Relaxed structures from a DFT study of gaseous ReS3; name: rhenium trisulfide

They can include metastable forms and fragments. An ion may have rearranged or come apart. Learned potentials proposed many of the starting structures.

The neutral form of ReS3 (1 Re and 3 S atoms, doublet), relaxed in ωB97X-D3(BJ):
4
pbc="F F F"
Re 0.094 0.007 -0.257
S 0.431 -1.998 0.2
S -1.884 0.584 -0.571
S 1.359 1.407 0.627

The cation of ReS3 (1 Re and 3 S atoms, charge +1, singlet), relaxed in ωB97X-D3(BJ):
4
pbc="F F F"
Re -0.124 0.29 0.461
S 1.125 1.362 -0.78
S 0.822 -1.481 0.928
S -1.824 -0.171 -0.609

The anion of ReS3 (1 Re and 3 S atoms, charge -1, singlet), relaxed in ωB97X-D3(BJ):
4
pbc="F F F"
Re 0 0 0
S 0.508 -2.044 0.027
S -1.923 0.6 -0.617
S 1.415 1.444 0.59
